Relaxed crystal structures

Sr5PtC2S2 (Pmmm), relaxed in r2SCAN:
{"group": "Pmmm", "cell": {"a": 4.42, "b": 5.366, "c": 11.771}, "sites": [["Sr", "1a", 0, 0, 0], ["Sr", "2q", 0, 0, 0.3577], ["Sr", "2t", 0.5, 0.5, 0.2283], ["Pt", "1h", 0.5, 0.5, 0.5], ["C", "2p", 0.5, 0.122, 0.5], ["S", "2s", 0.5, 0, 0.1706]]}

Sr5PtC2S2 (Cm), relaxed in r2SCAN:
{"group": "Cm", "cell": {"a": 7.499, "b": 4.228, "c": 18.04, "beta": 100.23}, "sites": [["Sr", "2a", 0, 0, 0], ["Pt", "2a", 0.709, 0, 0.0913], ["Sr", "2a", 0.4228, 0, 0.1967], ["S", "2a", 0.1333, 0, 0.296], ["Sr", "2a", 0.8426, 0, 0.3929], ["S", "2a", 0.5533, 0, 0.4921], ["Sr", "2a", 0.2583, 0, 0.5889], ["C", "2a", 0.8703, 0, 0.7145], ["C", "2a", 0.9884, 0, 0.6727], ["Sr", "2a", 0.5889, 0, 0.7865]]}

Sr5PtC2S2 (Cmcm), relaxed in r2SCAN:
{"group": "Cmcm", "cell": {"a": 4.133, "b": 13.912, "c": 19.191}, "sites": [["Sr", "4c", 0, 0.1655, 0.25], ["Sr", "8f", 0, 0.3682, 0.541], ["Sr", "8f", 0, 0.1011, 0.6532], ["Pt", "4c", 0, 0.5086, 0.25], ["S", "8f", 0, 0.2589, 0.099], ["C", "8f", 0, 0.9811, 0.0298]]}

Sr3PtC2 (R-3m), relaxed in r2SCAN:
{"group": "R-3m", "cell": {"a": 4.894, "c": 18.658}, "sites": [["Sr", "3a", 0, 0, 0], ["Sr", "6c", 0, 0, 0.244], ["Pt", "3b", 0, 0, 0.5], ["C", "6c", 0, 0, 0.3933]]}

Sr3PtC2 (R3m), relaxed in r2SCAN:
{"group": "R3m", "cell": {"a": 4.848, "c": 22.09}, "sites": [["Sr", "3a", 0, 0, 0], ["Sr", "3a", 0, 0, 0.2166], ["Sr", "3a", 0, 0, 0.77], ["Pt", "3a", 0, 0, 0.4949], ["C", "3a", 0, 0, 0.5848], ["C", "3a", 0, 0, 0.6435]]}

Sr5PtC2S2 (Cm), relaxed in r2SCAN:
{"group": "Im", "cell": {"a": 10.074, "b": 5.975, "c": 9.491, "beta": 88.88}, "sites": [["Sr", "2a", 0.5, 0, 0.5], ["Sr", "2a", 0.3009, 0, 0.1142], ["Sr", "2a", 0.8721, 0, 0.3011], ["Sr", "2a", 0.667, 0, 0.8901], ["Sr", "2a", 0.0964, 0, 0.6902], ["Pt", "2a", 0.7918, 0, 0.6072], ["S", "2a", 0.3829, 0, 0.7973], ["S", "2a", 0.5918, 0, 0.1926], ["C", "2a", 0.2474, 0, 0.413], ["C", "2a", 0.1257, 0, 0.3864]]}

Sr5PtC2S2 (P3m1), relaxed in r2SCAN:
{"group": "P3m1", "cell": {"a": 4.32, "c": 53.756}, "sites": [["Sr", "1a", 0, 0, 0], ["Pt", "1c", "2/3", "1/3", 0.0297], ["Sr", "1b", "1/3", "2/3", 0.0642], ["S", "1a", 0, 0, 0.0972], ["Sr", "1c", "2/3", "1/3", 0.1285], ["S", "1b", "1/3", "2/3", 0.1616], ["Sr", "1a", 0, 0, 0.1929], ["S", "1c", "2/3", "1/3", 0.2259], ["Sr", "1b", "1/3", "2/3", 0.2572], ["S", "1a", 0, 0, 0.2903], ["Sr", "1c", "2/3", "1/3", 0.3216], ["S", "1b", "1/3", "2/3", 0.3547], ["Sr", "1a", 0, 0, 0.3859], ["S", "1c", "2/3", "1/3", 0.419], ["Sr", "1b", "1/3", "2/3", 0.4494], ["C", "6e", 0.3336, 0.0002, 0.4944], ["Sr", "1c", "2/3", "1/3", 0.5404], ["Sr", "1a", 0, 0, 0.6054], ["Sr", "1b", "1/3", "2/3", 0.6706], ["Sr", "1c", "2/3", "1/3", 0.7382], ["Pt", "1b", "1/3", "2/3", 0.7689], ["Sr", "1a", 0, 0, 0.7993], ["Sr", "1b", "1/3", "2/3", 0.8689], ["Pt", "1a", 0, 0, 0.8995], ["Sr", "1c", "2/3", "1/3", 0.9302]]}

Sr5PtC2S2 (Cm), relaxed in r2SCAN:
{"group": "Cm", "cell": {"a": 7.506, "b": 4.254, "c": 141.716, "beta": 91.22}, "sites": [["Sr", "2a", 0, 0, 0], ["Pt", "2a", 0.6737, 0, 0.0113], ["Sr", "2a", 0.3471, 0, 0.0247], ["Sr", "2a", 0.6923, 0, 0.0492], ["Sr", "2a", 0.0373, 0, 0.0738], ["Sr", "2a", 0.3823, 0, 0.0983], ["Sr", "2a", 0.7273, 0, 0.1228], ["Sr", "2a", 0.0723, 0, 0.1474], ["Sr", "2a", 0.4174, 0, 0.1719], ["Sr", "2a", 0.7624, 0, 0.1965], ["Sr", "2a", 0.1075, 0, 0.221], ["Sr", "2a", 0.4526, 0, 0.2455], ["Sr", "2a", 0.7976, 0, 0.2701], ["Sr", "2a", 0.1427, 0, 0.2946], ["Sr", "2a", 0.4878, 0, 0.3191], ["Sr", "2a", 0.833, 0, 0.3437], ["Sr", "2a", 0.1781, 0, 0.3682], ["Sr", "2a", 0.5231, 0, 0.3927], ["Sr", "2a", 0.8652, 0, 0.4173], ["S", "2a", 0.0198, 0, 0.037], ["S", "2a", 0.3648, 0, 0.0615], ["S", "2a", 0.7098, 0, 0.086], ["S", "2a", 0.0548, 0, 0.1106], ["S", "2a", 0.3998, 0, 0.1351], ["S", "2a", 0.7448, 0, 0.1596], ["S", "2a", 0.0899, 0, 0.1842], ["S", "2a", 0.435, 0, 0.2087], ["S", "2a", 0.78, 0, 0.2332], ["S", "2a", 0.1251, 0, 0.2578], ["S", "2a", 0.4702, 0, 0.2823], ["S", "2a", 0.8153, 0, 0.3068], ["S", "2a", 0.1604, 0, 0.3314], ["S", "2a", 0.5055, 0, 0.3559], ["S", "2a", 0.8507, 0, 0.3804], ["S", "2a", 0.1958, 0, 0.405], ["Sr", "2a", 0.1187, 0, 0.4431], ["Sr", "2a", 0.37, 0, 0.469], ["Sr", "2a", 0.6214, 0, 0.4949], ["Sr", "2a", 0.8728, 0, 0.5207], ["Sr", "2a", 0.1242, 0, 0.5466], ["Sr", "2a", 0.3752, 0, 0.5723], ["Sr", "2a", 0.626, 0, 0.5976], ["Sr", "2a", 0.8809, 0, 0.6222], ["C", "2a", 0.5547, 0, 0.4273], ["C", "2a", 0.4315, 0, 0.4331], ["C", "2a", 0.8057, 0, 0.4531], ["C", "2a", 0.6828, 0, 0.459], ["C", "2a", 0.0571, 0, 0.479], ["C", "2a", 0.9342, 0, 0.4848], ["C", "2a", 0.3085, 0, 0.5049], ["C", "2a", 0.1856, 0, 0.5107], ["C", "2a", 0.5601, 0, 0.5308], ["C", "2a", 0.4369, 0, 0.5366], ["C", "2a", 0.8123, 0, 0.5566], ["C", "2a", 0.6878, 0, 0.5624], ["C", "2a", 0.0669, 0, 0.5826], ["C", "2a", 0.938, 0, 0.5881], ["C", "2a", 0.3254, 0, 0.6084], ["C", "2a", 0.1904, 0, 0.6136], ["Sr", "2a", 0.2136, 0, 0.6497], ["Pt", "2a", 0.8872, 0, 0.6615], ["Sr", "2a", 0.5608, 0, 0.6732], ["Sr", "2a", 0.8975, 0, 0.6997], ["Pt", "2a", 0.571, 0, 0.7114], ["Sr", "2a", 0.2445, 0, 0.7231], ["Sr", "2a", 0.581, 0, 0.7497], ["Pt", "2a", 0.2545, 0, 0.7614], ["Sr", "2a", 0.9281, 0, 0.7731], ["Sr", "2a", 0.2651, 0, 0.7998], ["Pt", "2a", 0.9387, 0, 0.8115], ["Sr", "2a", 0.6122, 0, 0.8232], ["Sr", "2a", 0.9496, 0, 0.8499], ["Pt", "2a", 0.6231, 0, 0.8617], ["Sr", "2a", 0.2967, 0, 0.8734], ["Sr", "2a", 0.6337, 0, 0.9], ["Pt", "2a", 0.3072, 0, 0.9117], ["Sr", "2a", 0.9807, 0, 0.9234], ["Sr", "2a", 0.3173, 0, 0.9499], ["Pt", "2a", 0.9909, 0, 0.9616], ["Sr", "2a", 0.6644, 0, 0.9734]]}

Sr5PtC2S2 (Cmcm), relaxed in r2SCAN:
{"group": "Cmcm", "cell": {"a": 4.228, "b": 60.646, "c": 4.275}, "sites": [["Pt", "4c", 0, 0.0159, 0.25], ["Sr", "4c", 0, 0.475, 0.25], ["Sr", "4c", 0, 0.0684, 0.25], ["S", "4c", 0, 0.1181, 0.25], ["Sr", "4c", 0, 0.38, 0.25], ["Sr", "4c", 0, 0.1689, 0.25], ["S", "4c", 0, 0.3308, 0.25], ["C", "4c", 0, 0.2131, 0.25], ["C", "4c", 0, 0.2338, 0.25], ["Sr", "4c", 0, 0.2783, 0.25]]}

Sr5PtC2S2 (Cm), relaxed in r2SCAN:
{"group": "Cm", "cell": {"a": 7.507, "b": 4.244, "c": 53.244, "beta": 92.21}, "sites": [["Sr", "2a", 0, 0, 0], ["Pt", "2a", 0.6778, 0, 0.0302], ["Sr", "2a", 0.3559, 0, 0.0658], ["Sr", "2a", 0.7095, 0, 0.1313], ["Sr", "2a", 0.063, 0, 0.1967], ["Sr", "2a", 0.4164, 0, 0.262], ["Sr", "2a", 0.7698, 0, 0.3274], ["Sr", "2a", 0.1231, 0, 0.3928], ["Sr", "2a", 0.4734, 0, 0.4583], ["S", "2a", 0.0328, 0, 0.0985], ["S", "2a", 0.3862, 0, 0.1639], ["S", "2a", 0.7397, 0, 0.2293], ["S", "2a", 0.0931, 0, 0.2947], ["S", "2a", 0.4465, 0, 0.3601], ["S", "2a", 0.7999, 0, 0.4254], ["Sr", "2a", 0.735, 0, 0.5268], ["Sr", "2a", 0.994, 0, 0.5941], ["Sr", "2a", 0.257, 0, 0.6598], ["C", "2a", 0.1669, 0, 0.4849], ["C", "2a", 0.0444, 0, 0.5002], ["C", "2a", 0.4297, 0, 0.5539], ["C", "2a", 0.3027, 0, 0.5686], ["C", "2a", 0.6965, 0, 0.6228], ["C", "2a", 0.5633, 0, 0.6366], ["Sr", "2a", 0.5985, 0, 0.7331], ["Pt", "2a", 0.2763, 0, 0.7645], ["Sr", "2a", 0.9541, 0, 0.7957], ["Sr", "2a", 0.2996, 0, 0.8665], ["Pt", "2a", 0.9773, 0, 0.8976], ["Sr", "2a", 0.655, 0, 0.929]]}

Sr5PtC2S2 (C2/m), relaxed in r2SCAN:
{"group": "C2/m", "cell": {"a": 71.624, "b": 4.252, "c": 7.421, "beta": 93.83}, "sites": [["Sr", "2a", 0, 0, 0], ["Sr", "2d", 0, 0.5, 0.5], ["Sr", "4i", 0.0512, 0, 0.7938], ["Sr", "4i", 0.1001, 0, 0.4925], ["Sr", "4i", 0.1497, 0, 0.1799], ["Sr", "4i", 0.1991, 0, 0.8799], ["Sr", "4i", 0.2512, 0, 0.2698], ["Sr", "4i", 0.2996, 0, 0.6194], ["Sr", "4i", 0.3517, 0, 0.2989], ["Sr", "4i", 0.4001, 0, 0.0036], ["Sr", "4i", 0.4489, 0, 0.7053], ["Pt", "4i", 0.2238, 0, 0.5654], ["Pt", "4i", 0.3247, 0, 0.9663], ["C", "4i", 0.02, 0, 0.3311], ["C", "4i", 0.0317, 0, 0.4648], ["C", "4i", 0.4683, 0, 0.035], ["C", "4i", 0.48, 0, 0.1688], ["S", "4i", 0.076, 0, 0.1462], ["S", "4i", 0.1245, 0, 0.8409], ["S", "4i", 0.3747, 0, 0.6536], ["S", "4i", 0.4239, 0, 0.3534]]}

Sr5PtC2S2 (C2/m), relaxed in r2SCAN:
{"group": "C2/m", "cell": {"a": 142.897, "b": 4.258, "c": 7.416, "beta": 90.78}, "sites": [["Sr", "2a", 0, 0, 0], ["Sr", "2d", 0, 0.5, 0.5], ["Sr", "4i", 0.0258, 0, 0.7705], ["Sr", "4i", 0.5258, 0, 0.2705], ["Sr", "4i", 0.0516, 0, 0.5387], ["Sr", "4i", 0.5516, 0, 0.0387], ["Sr", "4i", 0.076, 0, 0.2139], ["Sr", "4i", 0.576, 0, 0.7141], ["Sr", "4i", 0.1005, 0, 0.8861], ["Sr", "4i", 0.6004, 0, 0.387], ["Sr", "4i", 0.1249, 0, 0.557], ["Sr", "4i", 0.6249, 0, 0.061], ["Sr", "4i", 0.1497, 0, 0.2192], ["Sr", "4i", 0.649, 0, 0.7408], ["Sr", "4i", 0.1744, 0, 0.894], ["Sr", "4i", 0.6751, 0, 0.3947], ["Sr", "4i", 0.2004, 0, 0.2565], ["Sr", "4i", 0.6993, 0, 0.718], ["Sr", "4i", 0.2248, 0, 0.5762], ["Sr", "4i", 0.725, 0, 0.0761], ["Sr", "4i", 0.2505, 0, 0.2308], ["Pt", "4i", 0.6625, 0, 0.0601], ["Pt", "4i", 0.1868, 0, 0.5673], ["Pt", "4i", 0.7129, 0, 0.4075], ["Pt", "4i", 0.2369, 0, 0.9132], ["C", "4i", 0.01, 0, 0.322], ["C", "4i", 0.51, 0, 0.822], ["C", "4i", 0.0159, 0, 0.448], ["C", "4i", 0.5159, 0, 0.948], ["C", "4i", 0.0359, 0, 0.0925], ["C", "4i", 0.5359, 0, 0.5925], ["C", "4i", 0.0418, 0, 0.218], ["C", "4i", 0.5418, 0, 0.718], ["S", "4i", 0.064, 0, 0.878], ["S", "4i", 0.564, 0, 0.378], ["S", "4i", 0.0884, 0, 0.5504], ["S", "4i", 0.5884, 0, 0.0505], ["S", "4i", 0.1128, 0, 0.2226], ["S", "4i", 0.6128, 0, 0.7231], ["S", "4i", 0.1371, 0, 0.8927], ["S", "4i", 0.6375, 0, 0.3979]]}
